Relaxed crystal structures

Ru2Pd3Sb5 (I4/mmm), relaxed in r2SCAN+rVV10:
{"group": "I4/mmm", "cell": {"a": 3.705, "c": 28.111}, "sites": [["Ru", "4e", 0, 0, 0.1871], ["Pd", "2a", 0, 0, 0], ["Pd", "4e", 0, 0, 0.3786], ["Sb", "2b", 0, 0, 0.5], ["Sb", "4e", 0, 0, 0.0938], ["Sb", "4e", 0, 0, 0.2841]]}

Ru2Pd3Sb5 (Pnma), relaxed in r2SCAN+rVV10:
{"group": "Pnma", "cell": {"a": 5.745, "b": 20.04, "c": 6.768}, "sites": [["Ru", "8d", 0.0031, 0.0476, 0.2075], ["Pd", "4c", 0.0111, 0.25, 0.2353], ["Pd", "8d", 0.0047, 0.6469, 0.2232], ["Sb", "8d", 0.2035, 0.0464, 0.5774], ["Sb", "4c", 0.229, 0.25, 0.593], ["Sb", "8d", 0.2167, 0.6447, 0.5951]]}

Ru2Pd3Sb5 (Pnma), relaxed in r2SCAN+rVV10:
{"group": "Pnma", "cell": {"a": 29.688, "b": 3.969, "c": 6.528}, "sites": [["Pd", "4c", 0.002, 0.25, 0.2017], ["Pd", "4c", 0.2008, 0.25, 0.1951], ["Ru", "4c", 0.4015, 0.25, 0.1943], ["Ru", "4c", 0.6008, 0.25, 0.2016], ["Pd", "4c", 0.8037, 0.25, 0.2097], ["Sb", "4c", 0.0423, 0.25, 0.5907], ["Sb", "4c", 0.241, 0.25, 0.5817], ["Sb", "4c", 0.4378, 0.25, 0.5869], ["Sb", "4c", 0.6354, 0.25, 0.5924], ["Sb", "4c", 0.8431, 0.25, 0.5983]]}

Ru2Pd3Sb5 (Pmn21), relaxed in r2SCAN+rVV10:
{"group": "Pmn2_1", "cell": {"a": 19.932, "b": 5.634, "c": 6.928}, "sites": [["Pd", "2a", 0, 0.7512, 0.205], ["Ru", "4b", 0.1944, 0.7525, 0.1789], ["Ru", "4b", 0.4105, 0.7536, 0.1963], ["Pd", "2a", 0, 0.2544, 0.2474], ["Pd", "4b", 0.213, 0.2535, 0.2102], ["Pd", "4b", 0.3916, 0.2555, 0.2329], ["Sb", "2a", 0, 0.9493, 0.5564], ["Sb", "4b", 0.1959, 1.0159, 0.5323], ["Sb", "4b", 0.4006, 0.9654, 0.5453], ["Sb", "2a", 0, 0.5023, 0.8804], ["Sb", "4b", 0.1999, 0.4428, 0.8631], ["Sb", "4b", 0.3939, 0.4971, 0.8766]]}

Ru2Pd3Sb5 (P212121), no spin, relaxed in r2SCAN+rVV10:
{"group": "P2_12_12_1", "cell": {"a": 5.662, "b": 20.165, "c": 6.805}, "sites": [["Pd", "4a", 0.0145, 0.2395, 0.9906], ["Ru", "4a", 0.006, 0.4503, 0.9273], ["Pd", "4a", 0.0015, 0.6469, 0.9363], ["Ru", "4a", 0.0022, 0.8548, 0.9977], ["Pd", "4a", 0.0074, 0.0565, 1.0061], ["Sb", "4a", 0.237, 0.2466, 0.3456], ["Sb", "4a", 0.2124, 0.4519, 0.3009], ["Sb", "4a", 0.2371, 0.6526, 0.309], ["Sb", "4a", 0.1812, 0.8523, 0.3584], ["Sb", "4a", 0.217, 0.0468, 0.3749]]}

Ru2Pd3Sb5 (Pnma), relaxed in r2SCAN+rVV10:
{"group": "Pnma", "cell": {"a": 5.902, "b": 3.977, "c": 32.824}, "sites": [["Pd", "4c", 0.0094, 0.25, 0.0399], ["Pd", "4c", 0.0012, 0.25, 0.2415], ["Ru", "4c", 0.0037, 0.25, 0.44], ["Ru", "4c", 0.0102, 0.25, 0.6387], ["Pd", "4c", 0.0184, 0.25, 0.8432], ["Sb", "4c", 0.2088, 0.25, 0.1174], ["Sb", "4c", 0.1889, 0.25, 0.3199], ["Sb", "4c", 0.1854, 0.25, 0.5176], ["Sb", "4c", 0.2056, 0.25, 0.7152], ["Sb", "4c", 0.2168, 0.25, 0.9198]]}

Ru2Pd3Sb5 (P21/m), relaxed in r2SCAN+rVV10:
{"group": "P2_1/m", "cell": {"a": 29.439, "b": 3.985, "c": 6.571, "beta": 89.6}, "sites": [["Pd", "2e", 0.0022, 0.25, 0.2145], ["Pd", "2e", 0.1041, 0.25, 0.288], ["Ru", "2e", 0.2027, 0.25, 0.1973], ["Pd", "2e", 0.3031, 0.25, 0.2946], ["Ru", "2e", 0.4018, 0.25, 0.1973], ["Pd", "2e", 0.502, 0.25, 0.2963], ["Ru", "2e", 0.6004, 0.25, 0.1987], ["Pd", "2e", 0.701, 0.25, 0.2977], ["Ru", "2e", 0.7997, 0.25, 0.2011], ["Pd", "2e", 0.9004, 0.25, 0.2925], ["Sb", "2e", 0.0428, 0.25, 0.5881], ["Sb", "2e", 0.1445, 0.25, 0.9056], ["Sb", "2e", 0.2389, 0.25, 0.5864], ["Sb", "2e", 0.3435, 0.25, 0.9065], ["Sb", "2e", 0.4375, 0.25, 0.5878], ["Sb", "2e", 0.5423, 0.25, 0.9078], ["Sb", "2e", 0.6364, 0.25, 0.5893], ["Sb", "2e", 0.7413, 0.25, 0.9092], ["Sb", "2e", 0.8353, 0.25, 0.5892], ["Sb", "2e", 0.9414, 0.25, 0.9122]]}

Ru2Pd3Sb5 (C2/m), relaxed in r2SCAN+rVV10:
{"group": "C2/m", "cell": {"a": 23.581, "b": 4.017, "c": 8.824, "beta": 110.99}, "sites": [["Pd", "2a", 0, 0, 0], ["Pd", "2d", 0, 0.5, 0.5], ["Pd", "4i", 0.4017, 0, 0.2087], ["Pd", "4i", 0.9005, 0, 0.698], ["Ru", "4i", 0.79, 0, 0.4219], ["Ru", "4i", 0.2954, 0, 0.9241], ["Sb", "4i", 0.9838, 0, 0.2862], ["Sb", "4i", 0.3708, 0, 0.4769], ["Sb", "4i", 0.787, 0, 0.7182], ["Sb", "4i", 0.1791, 0, 0.8504], ["Sb", "4i", 0.5889, 0, 0.084]]}

Ru2Pd3Sb5 (P21/c), relaxed in r2SCAN+rVV10:
{"group": "P2_1/c", "cell": {"a": 12.621, "b": 6.516, "c": 9.856, "beta": 108.92}, "sites": [["Ru", "4e", 0.0482, 0.2021, 0.102], ["Pd", "4e", 0.2482, 0.1916, 0.5034], ["Ru", "4e", 0.4464, 0.1991, 0.8992], ["Pd", "4e", 0.6525, 0.2006, 0.3116], ["Pd", "4e", 0.8434, 0.1952, 0.7009], ["Sb", "4e", 0.9743, 0.5888, 0.1402], ["Sb", "4e", 0.1639, 0.5844, 0.535], ["Sb", "4e", 0.3778, 0.5862, 0.9366], ["Sb", "4e", 0.565, 0.5945, 0.3405], ["Sb", "4e", 0.7698, 0.5933, 0.7388]]}

Ru2Pd3Sb5 (P63/mmc), no spin, relaxed in r2SCAN+rVV10:
{"group": "P6_3/mmc", "cell": {"a": 4.013, "c": 28.216}, "sites": [["Pd", "2a", 0, 0, 0], ["Ru", "4e", 0, 0, 0.0991], ["Pd", "4e", 0, 0, 0.1989], ["Sb", "4f", "1/3", "2/3", 0.0531], ["Sb", "4f", "1/3", "2/3", 0.6465], ["Sb", "2c", "1/3", "2/3", 0.25]]}

Ru2Pd3Sb5 (P21/m), relaxed in r2SCAN+rVV10:
{"group": "P2_1/m", "cell": {"a": 5.957, "b": 19.765, "c": 6.52, "beta": 89.53}, "sites": [["Pd", "2e", 0.0096, 0.25, 0.19], ["Ru", "4f", 0.0059, 0.0517, 0.1961], ["Ru", "4f", 0.0037, 0.6517, 0.2], ["Pd", "2e", 0.5104, 0.25, 0.283], ["Pd", "4f", 0.5095, 0.0471, 0.3049], ["Pd", "4f", 0.5119, 0.6461, 0.3036], ["Sb", "2e", 0.2003, 0.25, 0.5884], ["Sb", "4f", 0.1791, 0.0498, 0.5877], ["Sb", "4f", 0.1909, 0.6494, 0.5885], ["Sb", "2e", 0.7051, 0.25, 0.8964], ["Sb", "4f", 0.7139, 0.0501, 0.9094], ["Sb", "4f", 0.7027, 0.6465, 0.9146]]}

Ru2Pd3Sb5 (P-1), relaxed in r2SCAN+rVV10:
{"group": "P-1", "cell": {"a": 5.679, "b": 7.784, "c": 17.631, "alpha": 83.95, "beta": 89.9, "gamma": 89.82}, "sites": [["Ru", "2i", 0.0056, 0.338, 0.1067], ["Ru", "2i", 0.0074, 0.7282, 0.4945], ["Ru", "2i", 0.4945, 0.5266, 0.3023], ["Ru", "2i", 0.4941, 0.9176, 0.6904], ["Pd", "2i", 0.0058, 0.4171, 0.6954], ["Pd", "2i", 0.0076, 0.8634, 0.1186], ["Pd", "2i", 0.0073, 0.0371, 0.2879], ["Pd", "2i", 0.4929, 0.2239, 0.4914], ["Pd", "2i", 0.4949, 0.1582, 0.9059], ["Pd", "2i", 0.4954, 0.6307, 0.9223], ["Sb", "2i", 0.1895, 0.3794, 0.9644], ["Sb", "2i", 0.2023, 0.9846, 0.5687], ["Sb", "2i", 0.2043, 0.2883, 0.3688], ["Sb", "2i", 0.2549, 0.5723, 0.1712], ["Sb", "2i", 0.2396, 0.6744, 0.7696], ["Sb", "2i", 0.2242, 0.8865, 0.9696], ["Sb", "2i", 0.2804, 0.4817, 0.5663], ["Sb", "2i", 0.2887, 0.7918, 0.3692], ["Sb", "2i", 0.3079, 0.1809, 0.7616], ["Sb", "2i", 0.3078, 0.1009, 0.1685]]}
